Relaxed surfaces of ScHfN (P3m1)

Miller indices refer to the conventional cell with roughly a = 3.2 Å, c = 5.2 Å. A slab's termination, or an adsorbate's site, needn't be the most stable one. Unless it was free, the lattice is the bulk crystal's, which may come from another functional.

A (0001) slab (3 Hf, 3 N and 3 Sc atoms), relaxed in PBEsol with the first 3 atoms held:
9
Lattice="3.1919 0 0 -1.5959 2.7642 0 0 0 27.9157" pbc="T T F"
Sc 0 0 12.733
N 1.596 0.921 13.958
Hf 0 1.843 15.183
Sc 0 0 7.527
N 1.596 0.921 8.716
Hf 0 1.843 9.957
Sc 0 0 17.975
N 1.596 0.921 19.187
Hf 0 1.843 20.421

A (10-11) slab (6 Hf, 6 N and 6 Sc atoms), relaxed in PBEsol with the first 6 atoms held:
18
Lattice="3.1919 0 0 1.5959 5.9181 0 0 0 27.7059" pbc="T T F"
Hf 3.192 5.073 12.388
N 1.596 3.559 12.631
Sc 3.192 2.046 12.873
Hf 1.596 3.782 14.833
N 3.192 2.268 15.075
Sc 1.596 0.755 15.318
N 3.192 0.344 7.736
Hf 1.596 1.747 7.698
Sc 3.192 4.727 8.011
Hf 3.192 0.5 10.016
N 3.192 4.871 10.2
Sc 1.596 3.372 10.369
Hf 3.192 2.458 17.314
N 1.596 0.952 17.505
Sc 1.596 5.317 17.71
Hf 1.596 1.109 19.666
N 1.596 5.543 19.981
Sc 3.192 4.084 20.127

A (10-13) slab (10 Hf, 10 N and 10 Sc atoms), relaxed in PBEsol with the first 12 atoms held:
30
Lattice="3.1919 0 0 1.5959 9.8057 0 0 0 29.3649" pbc="T T F"
Sc 3.192 2.793 11.925
N 1.596 4.226 12.469
Hf 3.192 5.659 13.014
Sc 1.596 0.455 13.401
N 3.192 1.888 13.945
Hf 1.596 3.321 14.489
Sc 1.596 7.923 14.876
N 3.192 9.356 15.42
Hf 3.192 0.984 15.964
Sc 3.192 5.586 16.351
N 1.596 7.019 16.895
Hf 3.192 8.452 17.439
Sc 3.192 0.079 7.584
N 1.596 1.505 8.058
Hf 3.192 2.788 8.714
Sc 3.192 7.456 8.962
N 1.596 8.858 9.482
Hf 1.596 0.522 10.112
Sc 1.596 5.102 10.486
N 3.192 6.543 10.973
Hf 1.596 7.986 11.52
Sc 1.596 3.268 17.826
N 3.192 4.692 18.378
Hf 1.596 6.126 18.899
Sc 3.192 0.887 19.21
N 1.596 2.348 19.813
Hf 3.192 3.775 20.398
Sc 3.192 8.404 20.737
N 1.596 9.764 21.299
Hf 1.596 1.422 21.708

A (10-12) slab (8 Hf, 8 N and 8 Sc atoms), relaxed in PBEsol with the first 10 atoms held:
24
Lattice="3.1919 0 0 0 7.6123 0 0 0 28.8139" pbc="T T F"
N 1.596 5.109 11.556
Hf 0 6.621 11.813
Sc 1.596 1.59 13.201
N 0 3.102 13.457
Hf 1.596 4.613 13.713
Sc 0 7.195 15.101
N 1.596 1.094 15.357
Hf 0 2.606 15.613
Sc 1.596 5.188 17.001
N 0 6.699 17.257
Sc 0 0.02 7.583
N 1.596 1.528 7.722
Hf 0 2.925 8.11
Sc 1.596 5.599 9.426
N 0 7.089 9.657
Hf 1.596 1.029 9.954
Sc 0 3.59 11.253
Hf 1.596 0.602 17.553
Sc 0 3.136 18.836
N 1.596 4.673 19.132
Hf 0 6.19 19.401
Sc 1.596 1.226 20.762
N 0 2.681 21.074
Hf 1.596 4.204 21.183
